Relaxed structures from a DFT study of these cases:
- cleavage on the (10-10) plane of AlN (P63mc); wurtzite structure
- the (10-10) surface of AlN (P63mc); wurtzite structure, cut between atomic planes 1.79 Å apart, with Al and N outermost on both sides

They can include metastable forms, forms that only their symmetry keeps from distorting, and reference structures, such as a clean host or a free molecule. Many lattices were held, and may come from another functional. Learned potentials proposed many of the starting structures, and made any amorphous part.

A slab (14 Al and 14 N atoms), relaxed in r2SCAN with the first 8 atoms held:
28
Lattice="3.1049 0 0 0 4.9754 0 0 0 33.1" pbc="T T F"
N 1.552 0.6 14.317
Al 1.552 2.499 14.317
Al 1.552 0.011 16.109
N 1.552 3.088 16.109
N 0 0.6 17.006
Al 0 2.499 17.006
Al 0 0.011 18.798
N 0 3.088 18.798
N 0 3.1 8.095
Al 0 4.849 8.301
N 1.552 0.618 8.935
Al 1.552 2.518 8.859
N 1.552 3.081 10.737
Al 1.552 4.968 10.774
N 0 0.599 11.63
Al 0 2.504 11.617
Al 0 0.007 13.428
N 0 3.086 13.422
N 1.552 0.598 19.692
Al 1.552 2.494 19.686
Al 1.552 0.017 21.498
N 1.552 3.087 21.485
Al 0 2.48 22.341
N 0 0.594 22.378
N 0 3.106 24.179
Al 0 0.03 24.255
Al 1.552 2.362 24.814
N 1.552 0.613 25.02

A slab (14 Al and 14 N atoms), relaxed in r2SCAN with the first 8 atoms held:
28
Lattice="3.1049 0 0 0 4.9754 0 0 0 29.5" pbc="T T F"
N 1.552 0.6 12.524
Al 1.552 2.499 12.524
Al 1.552 0.011 14.317
N 1.552 3.088 14.317
N 0 0.6 15.213
Al 0 2.499 15.213
Al 0 0.011 17.005
N 0 3.088 17.005
N 0 2.603 6.301
Al 0 0.876 6.564
Al 1.552 3.195 7.017
N 1.552 0.112 7.103
N 1.552 3.079 8.973
Al 1.552 4.948 9.018
N 0 0.604 9.837
Al 0 2.499 9.819
Al 0 0.004 11.64
N 0 3.084 11.631
N 1.552 0.597 17.898
Al 1.552 2.491 17.889
Al 1.552 0.011 19.711
N 1.552 3.092 19.692
Al 0 2.46 20.512
N 0 0.591 20.557
N 0 2.599 22.427
Al 0 0.707 22.512
Al 1.552 3.363 22.965
N 1.552 0.115 23.229
